Relaxed structures: P-3m1 TiSe2(0001) on R-3m CdCl2(0001)

9 cells of TiSe2(0001) on 7 of CdCl2(0001), with [2-1-10] along [41-50]; the film is strained by −4.5% and −4.5% in the plane and +3.3% along its normal. The learned potential PET-MAD placed the film on the substrate, for up to three pairs of terminations. DFT then relaxed up to 6 Å on each side of the interface, with the rest of the substrate held and the rest of the film rigid, and the same atoms of each slab alone.

The interface (28 Cd, 56 Cl, 36 Se and 18 Ti atoms), relaxed in r2SCAN+rVV10:
138
Lattice="-1.9201 9.977 0 -7.6803 -6.6513 0 0 0 46.08" pbc="T T F"
Cl -7.683 -2.219 6.563
Cl -3.843 -2.219 6.563
Cl -5.763 1.107 6.563
Cl -1.923 1.107 6.563
Cl -7.683 4.432 6.563
Cl -3.843 4.432 6.563
Cl -1.923 7.758 6.563
Cd -5.762 -3.326 8.007
Cd -7.682 -0.001 8.007
Cd -3.842 -0.001 8.007
Cd -0.002 -0.001 8.007
Cd -5.762 3.325 8.007
Cd -1.922 3.325 8.007
Cd -3.842 6.65 8.007
Cl -7.683 -4.435 9.442
Cl -5.763 -1.109 9.442
Cl -1.923 -1.109 9.442
Cl -7.683 2.217 9.442
Cl -3.843 2.217 9.442
Cl -5.763 5.542 9.442
Cl -1.923 5.542 9.442
Cl -5.76 -3.326 12.404
Cl -7.68 0 12.404
Cl -3.84 0 12.404
Cl 0 0 12.404
Cl -5.76 3.326 12.404
Cl -1.92 3.326 12.404
Cl -3.84 6.651 12.404
Cd -7.68 -4.434 13.843
Cd -5.76 -1.109 13.843
Cd -1.92 -1.109 13.843
Cd -7.68 2.217 13.843
Cd -3.84 2.217 13.843
Cd -5.76 5.543 13.843
Cd -1.92 5.543 13.843
Cl -7.68 -2.217 15.283
Cl -3.84 -2.217 15.283
Cl -5.76 1.109 15.283
Cl -1.92 1.109 15.283
Cl -7.68 4.434 15.283
Cl -3.84 4.434 15.283
Cl -1.92 7.76 15.283
Cl -7.68 -4.434 18.196
Cl -5.76 -1.109 18.196
Cl -1.92 -1.109 18.196
Cl -7.68 2.217 18.196
Cl -3.84 2.217 18.196
Cl -5.76 5.543 18.196
Cl -1.92 5.543 18.196
Cd -7.68 -2.217 19.635
Cd -3.84 -2.217 19.635
Cd -5.76 1.109 19.635
Cd -1.92 1.109 19.635
Cd -7.68 4.434 19.635
Cd -3.84 4.434 19.635
Cd -1.92 7.76 19.635
Cl -5.76 -3.326 21.075
Cl -7.68 0 21.075
Cl -3.84 0 21.075
Cl 0 0 21.075
Cl -5.76 3.326 21.075
Cl -1.92 3.326 21.075
Cl -3.84 6.651 21.075
Cl -7.673 -2.204 24.017
Cl -3.834 -2.218 24.015
Cl -5.761 1.102 24.022
Cl -1.921 1.104 24.007
Cl -7.666 4.44 24.012
Cl -3.841 4.433 24.011
Cl -1.901 7.75 24.016
Cd -5.751 -3.319 25.448
Cd -3.837 -0.007 25.448
Cd -9.588 3.325 25.425
Cd -1.922 3.327 25.431
Cd -3.831 6.646 25.446
Cd -7.673 -0.001 25.473
Cd -5.755 3.328 25.452
Cl -7.685 -4.426 26.848
Cl -5.752 -1.113 26.898
Cl -1.895 -1.119 26.863
Cl -7.666 2.233 26.884
Cl -3.841 2.204 26.872
Cl -1.924 5.534 26.888
Cl -5.752 5.55 26.889
Se -4.936 -2.659 30.225
Se -8.131 -1.554 30.228
Se -2.377 -0.428 30.248
Se -5.574 0.675 30.225
Se -8.787 1.776 30.238
Se -3.007 2.891 30.239
Se -6.22 3.991 30.224
Se -3.659 6.216 30.22
Se -7.494 -4.883 30.257
Ti -5.584 -4.477 31.829
Ti -3.027 -2.258 31.817
Ti -6.223 -1.15 31.819
Ti -0.468 -0.043 31.845
Ti -3.668 1.071 31.831
Ti -6.867 2.176 31.819
Ti -1.103 3.285 31.831
Ti -4.306 4.395 31.815
Ti -1.745 6.609 31.822
Se -6.844 -3.005 33.41
Se -4.294 -0.793 33.406
Se -7.493 0.316 33.402
Se -1.734 1.429 33.42
Se -4.935 2.539 33.405
Se -8.126 3.64 33.414
Se -2.373 4.753 33.407
Se -5.567 5.858 33.404
Se -3.016 8.068 33.412
Se -7.486 -4.83 36.545
Se -4.925 -2.613 36.545
Se -8.126 -1.504 36.545
Se -2.365 -0.396 36.545
Se -5.565 0.713 36.545
Se -8.765 1.821 36.545
Se -3.005 2.93 36.545
Se -6.205 4.038 36.545
Se -3.645 6.256 36.545
Ti -5.569 -4.471 38.124
Ti -3.009 -2.254 38.124
Ti -6.209 -1.145 38.124
Ti -0.449 -0.037 38.124
Ti -3.649 1.072 38.124
Ti -6.849 2.18 38.124
Ti -1.089 3.289 38.124
Ti -4.289 4.397 38.124
Ti -1.729 6.614 38.124
Se -6.845 -2.985 39.703
Se -4.285 -0.768 39.703
Se -7.485 0.341 39.703
Se -1.725 1.45 39.703
Se -4.925 2.558 39.703
Se -8.125 3.667 39.703
Se -2.365 4.775 39.703
Se -5.565 5.884 39.703
Se -3.005 8.101 39.703

The strained slab of P-3m1 TiSe2(0001) alone (36 Se and 18 Ti atoms), relaxed in r2SCAN+rVV10:
54
Lattice="-1.9201 9.977 0 -7.6803 -6.6513 0 0 0 22.4" pbc="T T F"
Se -7.503 -4.881 6.417
Se -4.943 -2.665 6.417
Se -8.143 -1.556 6.417
Se -2.383 -0.448 6.417
Se -5.583 0.661 6.418
Se -8.783 1.77 6.417
Se -3.023 2.878 6.418
Se -6.223 3.986 6.417
Se -3.663 6.203 6.417
Ti -5.583 -4.502 8.011
Ti -3.023 -2.286 8.011
Ti -6.223 -1.177 8.011
Ti -0.464 -0.069 8.01
Ti -3.664 1.04 8.012
Ti -6.864 2.149 8.011
Ti -1.103 3.257 8.011
Ti -4.303 4.366 8.011
Ti -1.743 6.582 8.011
Se -6.86 -3.019 9.594
Se -4.3 -0.802 9.595
Se -7.5 0.306 9.595
Se -1.739 1.415 9.594
Se -4.94 2.524 9.595
Se -8.14 3.632 9.594
Se -2.38 4.741 9.594
Se -5.58 5.849 9.595
Se -3.02 8.067 9.594
Se -7.497 -4.852 12.682
Se -4.937 -2.635 12.682
Se -8.137 -1.527 12.682
Se -2.377 -0.418 12.682
Se -5.577 0.691 12.682
Se -8.777 1.799 12.682
Se -3.017 2.908 12.682
Se -6.217 4.016 12.682
Se -3.657 6.233 12.682
Ti -5.581 -4.493 14.261
Ti -3.021 -2.276 14.261
Ti -6.221 -1.168 14.261
Ti -0.461 -0.059 14.261
Ti -3.661 1.049 14.261
Ti -6.861 2.158 14.261
Ti -1.101 3.267 14.261
Ti -4.301 4.375 14.261
Ti -1.741 6.592 14.261
Se -6.857 -3.007 15.84
Se -4.297 -0.79 15.84
Se -7.497 0.319 15.84
Se -1.737 1.427 15.84
Se -4.937 2.536 15.84
Se -8.137 3.644 15.84
Se -2.377 4.753 15.84
Se -5.577 5.861 15.84
Se -3.017 8.079 15.84
